Relaxed structures: Fd-3m ZrMo2(111) on P21 Te2O5(001)

2 cells of ZrMo2(111) on 2 of Te2O5(001), with [10-1] along [100]; the film is strained by +0.8% and +0.1% in the plane and −0.5% along its normal. The learned potential PET-MAD placed the film on the substrate, for up to three pairs of terminations. DFT then relaxed up to 6 Å on each side of the interface, with the rest of the substrate held and the rest of the film rigid, and the same atoms of each slab alone.

The interface (24 Mo, 60 O, 24 Te and 12 Zr atoms), relaxed in r2SCAN+rVV10:
120
Lattice="0 5.3706 0 -9.3615 0 0 0 0 50.4" pbc="T T F"
O -7.599 0.84 7.627
O -2.918 0.84 7.627
Te -9.09 1.297 8.512
Te -4.409 1.297 8.512
O -8.411 2.681 9.74
O -3.73 2.681 9.74
O -8.939 5.297 9.894
O -4.258 5.297 9.894
O -6.363 1.237 10.712
O -1.682 1.237 10.712
O -6.292 3.908 10.749
O -1.611 3.908 10.749
Te -7.532 2.623 11.424
Te -2.852 2.623 11.424
Te -5.209 5.284 11.572
Te -0.529 5.284 11.572
O -8.628 3.983 12.243
O -3.947 3.983 12.243
O -8.686 1.296 12.268
O -4.005 1.296 12.268
O -6.567 2.541 13.084
O -1.886 2.541 13.084
O -6.036 5.239 13.265
O -1.356 5.239 13.265
Te -7.012 1.25 14.445
Te -2.331 1.25 14.445
O -5.369 1.565 15.281
O -0.688 1.565 15.281
O -7.709 2.97 15.379
O -3.029 2.97 15.379
Te -9.352 3.286 16.215
Te -4.672 3.286 16.215
O -8.377 4.667 17.395
O -3.696 4.667 17.395
O -8.923 2.013 17.577
O -4.242 2.013 17.577
O -6.311 0.617 18.416
O -1.63 0.617 18.416
O -6.297 3.296 18.378
O -1.616 3.296 18.378
Te -7.526 4.66 19.047
Te -2.845 4.66 19.047
Te -5.186 1.944 19.24
Te -0.505 1.944 19.24
O -8.651 0.617 19.871
O -3.97 0.617 19.871
O -8.637 3.308 19.909
O -3.957 3.308 19.909
O -6.583 4.591 20.71
O -1.902 4.591 20.71
O -6.036 1.937 20.892
O -1.356 1.937 20.892
Te -7.012 3.318 22.072
Te -2.331 3.318 22.072
O -5.369 3.634 22.908
O -0.688 3.634 22.908
O -7.709 5.039 23.006
O -3.029 5.039 23.006
Te -9.352 5.354 23.842
Te -4.672 5.354 23.842
O -8.317 1.334 25.012
O -3.539 1.306 25.027
O -4.291 4.03 25.153
O -9.042 4.068 25.219
O -6.072 2.319 26.092
O -6.573 5.015 26.054
O -1.369 2.337 26.275
O -1.901 4.992 26.253
Te -7.536 1.226 26.711
Te -2.872 1.234 26.783
Te -5.204 3.881 26.822
Te -0.494 3.9 26.967
O -4.343 0.138 27.41
O -8.349 2.82 27.439
O -3.753 2.827 27.446
O -8.931 0.134 27.507
O -6.732 1.052 28.49
O -2.21 1.116 28.567
O -5.905 3.71 28.575
O -0.973 3.756 28.82
Te -7.122 4.875 29.664
Te -3.348 0.088 29.94
Zr -1.072 3.882 30.8
O -7.406 2.108 31.191
O -2.769 2.873 31.176
Zr -5.566 1.129 31.568
Mo -2.25 1.164 32.15
Mo -6.956 3.815 32.151
Zr -8.585 1.141 32.579
Zr -3.837 3.804 32.684
Mo -8.55 3.822 34.222
Mo -1.511 5.157 34.205
Mo -3.853 1.162 34.254
Mo -6.185 2.507 34.287
Mo -1.474 2.497 34.29
Mo -6.208 5.201 34.262
Zr -8.534 1.15 35.886
Zr -3.839 3.834 35.903
Mo -5.407 1.143 36.448
Mo -0.723 3.837 36.418
Zr -2.288 1.149 36.98
Zr -6.968 3.834 36.98
Mo -6.969 1.146 38.618
Mo -9.31 2.49 38.618
Mo -4.633 2.485 38.62
Mo -2.288 3.831 38.618
Mo -9.313 5.17 38.62
Mo -4.63 5.175 38.618
Zr -2.291 1.147 40.204
Zr -6.972 3.833 40.204
Mo -8.536 1.146 40.762
Mo -3.855 3.831 40.762
Zr -5.411 1.147 41.344
Zr -0.73 3.833 41.344
Mo -0.793 1.152 42.795
Mo -3.044 2.437 42.782
Mo -7.718 2.522 42.779
Mo -5.474 3.837 42.795
Mo -7.725 5.122 42.782
Mo -3.037 5.208 42.779

The strained slab of Fd-3m ZrMo2(111) alone (24 Mo and 12 Zr atoms), relaxed in r2SCAN+rVV10:
36
Lattice="0 5.3706 0 -9.3615 0 0 0 0 25.6" pbc="T T F"
Zr -5.346 1.142 7.243
Zr -0.665 3.828 7.243
Mo -2.208 1.141 7.788
Mo -6.89 3.827 7.788
Zr -8.446 1.142 8.235
Zr -3.765 3.828 8.235
Mo -3.77 1.143 9.798
Mo -6.098 2.478 9.808
Mo -1.418 2.493 9.808
Mo -8.451 3.828 9.798
Mo -6.098 5.178 9.808
Mo -1.418 5.163 9.808
Zr -8.441 1.143 11.432
Zr -3.76 3.828 11.432
Mo -5.319 1.142 11.947
Mo -0.639 3.828 11.947
Zr -2.198 1.144 12.505
Zr -6.878 3.829 12.505
Mo -6.879 1.14 14.142
Mo -9.22 2.484 14.142
Mo -4.543 2.48 14.145
Mo -2.199 3.825 14.142
Mo -9.224 5.165 14.145
Mo -4.54 5.17 14.142
Zr -2.201 1.142 15.728
Zr -6.882 3.827 15.728
Mo -8.446 1.141 16.286
Mo -3.765 3.826 16.286
Zr -5.321 1.142 16.868
Zr -0.64 3.827 16.868
Mo -0.703 1.146 18.319
Mo -2.954 2.432 18.306
Mo -7.628 2.517 18.304
Mo -5.384 3.832 18.319
Mo -7.635 5.117 18.306
Mo -2.947 5.202 18.304

The interface (24 Mo, 60 O, 24 Te and 12 Zr atoms), relaxed in r2SCAN+rVV10:
120
Lattice="0 5.3706 0 -9.3615 0 0 0 0 48" pbc="T T F"
O -7.599 0.84 6.53
O -2.918 0.84 6.53
Te -9.09 1.297 7.416
Te -4.409 1.297 7.416
O -8.411 2.681 8.643
O -3.73 2.681 8.643
O -8.939 5.297 8.797
O -4.258 5.297 8.797
O -6.363 1.237 9.615
O -1.682 1.237 9.615
O -6.292 3.908 9.652
O -1.611 3.908 9.652
Te -7.532 2.623 10.328
Te -2.852 2.623 10.328
Te -5.209 5.284 10.476
Te -0.529 5.284 10.476
O -8.628 3.983 11.147
O -3.947 3.983 11.147
O -8.686 1.296 11.172
O -4.005 1.296 11.172
O -6.567 2.541 11.988
O -1.886 2.541 11.988
O -6.036 5.239 12.169
O -1.356 5.239 12.169
Te -7.012 1.25 13.348
Te -2.331 1.25 13.348
O -5.369 1.565 14.184
O -0.688 1.565 14.184
O -7.709 2.97 14.282
O -3.029 2.97 14.282
Te -9.352 3.286 15.118
Te -4.672 3.286 15.118
O -8.377 4.667 16.298
O -3.696 4.667 16.298
O -8.923 2.013 16.481
O -4.242 2.013 16.481
O -6.311 0.617 17.319
O -1.63 0.617 17.319
O -6.297 3.296 17.282
O -1.616 3.296 17.282
Te -7.526 4.66 17.95
Te -2.845 4.66 17.95
Te -5.186 1.944 18.143
Te -0.505 1.944 18.143
O -8.651 0.617 18.774
O -3.97 0.617 18.774
O -8.637 3.308 18.812
O -3.957 3.308 18.812
O -6.583 4.591 19.613
O -1.902 4.591 19.613
O -6.036 1.937 19.796
O -1.356 1.937 19.796
Te -7.012 3.318 20.976
Te -2.331 3.318 20.976
O -5.369 3.634 21.812
O -0.688 3.634 21.812
O -7.709 5.039 21.909
O -3.029 5.039 21.909
Te -9.352 5.354 22.745
Te -4.672 5.354 22.745
O -8.403 1.363 23.929
O -3.725 1.34 23.989
O -8.905 4.059 24.087
O -4.271 4.07 24.116
O -6.376 2.724 24.91
O -6.344 5.343 24.936
O -1.66 5.3 24.893
O -1.626 2.612 24.961
Te -7.562 1.339 25.592
Te -2.868 1.294 25.658
Te -0.509 3.984 25.727
Te -5.22 3.992 25.79
O -8.65 2.693 26.431
O -8.712 0.011 26.465
O -4.015 2.659 26.452
O -4.017 5.327 26.491
O -6.439 1.403 27.105
O -1.906 1.185 27.308
O -1.491 3.852 27.341
O -6.11 4.124 27.504
Te -1.821 5.149 28.798
Te -6.537 1.673 29.049
O -0.129 2.306 29.154
O -3.395 2.364 29.229
Mo -6.324 4.352 29.43
Mo -8.744 0.758 30.303
Mo -1.716 2.273 30.275
Mo -8.548 3.567 30.324
Mo -4.176 0.926 30.372
Mo -4.065 3.756 30.424
Zr -6.36 2.337 32.036
Zr -1.691 4.939 31.977
Mo -0.13 2.25 32.449
Mo -4.865 5.001 32.522
Zr -3.248 2.269 33.017
Zr -7.944 4.975 33.011
Mo -5.591 0.94 34.671
Mo -0.903 0.918 34.657
Mo -7.93 2.279 34.667
Mo -5.596 3.625 34.671
Mo -0.901 3.609 34.656
Mo -3.231 4.956 34.694
Zr -3.247 2.269 36.303
Zr -7.928 4.954 36.303
Mo -6.366 2.269 36.855
Mo -1.685 4.954 36.855
Zr -0.127 2.271 37.377
Zr -4.807 4.956 37.377
Mo -7.144 0.928 39.001
Mo -2.462 0.921 39.003
Mo -4.808 2.268 39.004
Mo -7.143 3.607 39.003
Mo -2.464 3.613 39.001
Mo -0.128 4.953 39.004
Zr -0.126 2.266 40.594
Zr -4.806 4.952 40.594
Mo -3.255 2.268 41.05
Mo -7.936 4.953 41.05
Zr -6.379 2.273 41.526
Zr -1.698 4.958 41.526

The strained slab of Fd-3m ZrMo2(111) alone (24 Mo and 12 Zr atoms), relaxed in r2SCAN+rVV10:
36
Lattice="0 5.3706 0 -9.3615 0 0 0 0 25.6" pbc="T T F"
Mo -3.899 3.426 7.193
Mo -8.585 3.773 7.199
Mo -1.762 2.389 7.293
Mo -6.425 4.811 7.308
Mo -4.033 0.861 7.381
Mo -8.728 0.959 7.384
Zr -6.369 2.215 8.751
Zr -1.686 4.979 8.753
Mo -0.135 2.282 9.358
Mo -4.819 4.914 9.36
Zr -3.257 2.263 9.904
Zr -7.938 4.933 9.906
Mo -5.61 0.921 11.538
Mo -0.929 0.908 11.535
Mo -7.937 2.256 11.533
Mo -5.597 3.59 11.525
Mo -0.918 3.607 11.525
Mo -3.256 4.941 11.533
Zr -3.267 2.256 13.181
Zr -7.948 4.941 13.181
Mo -6.386 2.256 13.733
Mo -1.705 4.941 13.733
Zr -0.147 2.258 14.254
Zr -4.827 4.943 14.254
Mo -7.164 0.915 15.879
Mo -2.482 0.908 15.88
Mo -4.828 2.255 15.882
Mo -7.163 3.594 15.88
Mo -2.484 3.6 15.879
Mo -0.147 4.94 15.882
Zr -0.146 2.253 17.471
Zr -4.826 4.938 17.471
Mo -3.275 2.255 17.928
Mo -7.956 4.94 17.928
Zr -6.399 2.26 18.403
Zr -1.718 4.945 18.403
